Relaxed point defects in LiBa4W2N7 (P2/c)

Each is one defect in a periodic cell, named by the atoms that it adds and removes. Nearby atoms may have rearranged, and its site needn't be the most stable one. Unless it was free, the lattice is the bulk crystal's, which may come from another functional.

Ba in place of one Li atom (Ba33Li7N56W16, charge +1), loosely relaxed in r2SCAN:
112
Lattice="10.4194 -6.4797 -0.0033 10.4194 6.4797 -0.0033 2.483 0 15.3848" pbc="T T T"
Ba 18.074 1.439 0.329
Ba 7.672 1.351 0.354
N 9.078 3.608 0.973
N 9.02 -2.713 1.146
Ba 16.578 -1.819 1.137
N 14.377 -3.4 1.242
Ba 6.129 -1.801 1.185
N 14.252 3.155 1.294
W 9.739 5.29 1.347
N 4.162 0.133 1.422
N 14.661 0.199 1.411
W 9.878 -1.097 1.492
Ba 11.476 -4.203 1.809
Ba 11.43 2.212 1.881
N 11.507 -1.495 2.241
N 18.848 -0.344 2.338
W 4.461 1.697 2.352
W 14.857 1.768 2.353
N 11.258 5.079 2.378
N 8.814 -0.008 2.539
N 16.647 2.112 2.68
N 6.241 1.898 2.832
Li 17.319 0.349 3.454
Li 7.16 0.172 3.653
Ba 3.285 -1.294 3.825
N 13.728 -4.779 3.905
Ba 8.285 -3.202 3.895
Ba 13.644 -1.264 3.867
N 13.749 1.665 3.942
Ba 8.32 3.159 3.876
Li 9.809 0.456 4.227
Ba 20.354 -0.166 4.489
N 10.775 -4.16 4.737
N 16.239 -1.575 4.741
N 5.923 -1.329 4.658
N 10.779 2.221 4.775
N 18.027 0.765 5.238
W 12.464 -4.661 5.345
W 12.47 1.71 5.384
N 8.356 0.137 5.468
Ba 5.351 2.347 5.801
Ba 15.843 2.433 5.882
W 17.299 -0.746 6.003
W 7.01 -0.926 6.112
N 1.964 0.136 6.122
N 12.467 0.041 6.159
N 18.699 -1.902 6.41
N 13.062 -3.412 6.554
Ba 10.583 -1.851 6.556
N 13.081 2.951 6.625
N 7.779 -2.497 6.72
Ba 10.92 4.446 6.858
N 6.135 0.083 7.543
N 16.416 -0.017 7.581
Ba 19.498 1.348 7.685
Ba 9.153 1.407 7.684
Ba 14.101 -1.413 8.065
Ba 3.79 -1.431 8.164
N 15.715 -3.605 8.674
N 15.627 2.796 8.821
Ba 12.654 -4.725 8.979
N 10.414 -3.199 9.025
N 21.25 -0.269 9.103
N 10.723 -0.249 9.072
W 5.921 1.184 9.118
Ba 12.686 1.679 9.08
W 16.287 1.094 9.165
N 10.486 3.262 9.187
Ba 7.543 -2.232 9.512
Ba 18.003 -2.145 9.479
N 17.945 1.286 9.958
N 7.536 1.417 9.966
W 10.924 -1.773 10.09
N 15.053 0.234 10.222
N 4.635 0.34 10.154
W 11.001 4.731 10.189
N 12.688 -2.006 10.632
N 12.772 4.483 10.709
Li 3.168 -0.18 11.402
Li 13.57 -0.233 11.434
Ba 14.839 -3.358 11.531
N 9.689 -1.677 11.577
Ba 9.652 1.263 11.644
Ba 14.861 3.072 11.59
N 9.745 4.884 11.636
Ba 20.075 1.283 11.671
Li 5.715 -0.378 11.755
Li 16.174 -0.413 11.794
N 12.303 -5.117 12.346
N 17.146 -2.153 12.272
N 6.684 -2.116 12.337
N 12.312 1.298 12.386
W 8.395 -1.806 13.008
W 18.825 -1.808 13.006
N 4.432 0.127 13.115
N 14.876 0.076 13.144
Ba 11.795 4.088 13.518
Ba 11.785 -2.291 13.563
W 13.413 -5.443 13.784
W 13.447 0.998 13.822
N 18.886 -0.262 14.014
N 8.528 -0.249 13.993
N 8.919 -3.213 14.094
N 8.948 3.256 14.076
Ba 6.614 1.72 14.232
Ba 17.012 1.739 14.276
N 14.086 -3.816 14.384
N 14.133 2.628 14.388
Ba 5.004 -1.466 15.234
N 12.676 -0.111 15.234
N 23.035 -0.105 15.173
Ba 15.501 -1.467 15.255

W in place of one Ba atom (Ba31Li8N56W17, charge +4), loosely relaxed in r2SCAN:
112
Lattice="10.4194 -6.4797 -0.0033 10.4194 6.4797 -0.0033 2.483 0 15.3848" pbc="T T T"
N 11.58 -4.072 0.226
Ba 18.191 1.489 0.223
Ba 7.679 1.355 0.374
N 9.014 3.578 1.043
N 8.768 -2.446 1.127
Ba 6.103 -1.83 1.246
Ba 16.609 -1.695 1.265
N 14.31 3.144 1.326
N 14.505 0.151 1.392
W 9.774 5.227 1.359
W 9.907 -1.091 1.517
N 4.229 0.154 1.456
Ba 11.415 2.187 1.865
W 11.994 -3.598 1.986
N 13.882 -3.419 1.96
N 18.918 -0.27 2.241
N 11.537 -1.81 2.317
W 14.847 1.7 2.345
N 9.059 0.14 2.543
N 11.218 4.95 2.464
W 4.483 1.526 2.606
N 6.257 1.948 2.746
N 16.643 1.902 2.782
N 11.277 -4.541 3.465
Li 17.533 0.144 3.576
Li 7.311 0.089 3.662
Li 20.427 0.108 3.678
Ba 8.44 -3.564 3.847
Ba 3.208 -1.594 3.802
Ba 8.421 3.271 3.809
N 13.697 1.707 3.906
Ba 13.774 -1.145 4.025
Li 9.78 0.557 4.314
N 3.789 1.031 4.31
N 6.062 -1.47 4.51
N 16.404 -1.343 4.613
N 10.72 2.201 4.813
W 12.554 -4.773 4.984
N 18.868 0.147 5.278
W 12.448 1.835 5.378
N 8.343 0.083 5.471
Ba 15.831 2.32 5.824
Ba 5.568 2.385 5.873
N 12.964 -3.271 5.951
W 7.021 -1.055 6.032
W 17.526 -0.893 6.019
N 11.973 -5.986 6.17
N 12.609 0.261 6.345
N 13.022 3.25 6.418
Ba 10.592 4.683 6.542
N 7.866 -2.62 6.59
Ba 10.588 -1.604 6.594
N 7.859 4.007 6.643
N 6.089 -0.079 7.518
N 16.694 0.112 7.49
Ba 9.02 1.527 7.625
Ba 19.503 1.398 7.698
Ba 14.149 -1.412 8.064
Ba 14.078 4.995 8.163
Ba 12.614 -4.66 8.547
N 15.509 -3.754 8.616
N 15.545 2.763 8.734
N 10.483 -3.097 8.865
Ba 12.618 1.736 8.912
N 10.464 3.4 8.995
N 10.679 -0.187 9.067
W 5.8 1.064 9.078
W 16.32 1.116 9.116
N 21.278 -0.124 9.275
Ba 17.881 -2.256 9.513
Ba 7.478 -2.194 9.463
W 10.886 -1.739 10.046
N 7.38 1.391 9.952
N 17.887 1.443 10.036
N 15.091 0.144 10.099
N 4.542 0.248 10.174
W 10.928 4.746 10.171
N 12.634 -1.968 10.637
N 12.653 4.424 10.825
Li 3.106 -0.299 11.362
Li 13.572 -0.25 11.378
Ba 14.707 -3.515 11.487
N 9.557 -1.708 11.481
Ba 9.596 1.259 11.536
Ba 14.872 3.025 11.531
Ba 20.086 1.304 11.645
N 9.61 4.772 11.602
Li 16.154 -0.447 11.743
Li 5.658 -0.216 11.813
N 17.014 -2.223 12.483
N 6.522 -1.983 12.477
N 12.195 1.178 12.543
W 8.306 -1.752 12.978
N 12.228 -4.559 13.14
W 18.753 -1.825 13.061
N 14.909 0.152 13.071
N 4.47 0.666 13.248
Ba 11.569 -1.985 13.534
Ba 11.695 3.962 13.519
W 13.481 0.995 13.847
N 8.585 -0.185 13.928
N 18.848 -0.237 14.005
N 8.845 -3.146 14.064
W 13.443 -5.327 14.248
Ba 17.03 1.798 14.249
N 8.872 3.316 14.23
Ba 6.738 1.675 14.396
N 14.099 2.663 14.359
Ba 15.659 -1.429 15.043
N 12.697 6.081 15.031
Ba 5.025 -1.496 15.154
N 12.906 -0.172 15.321
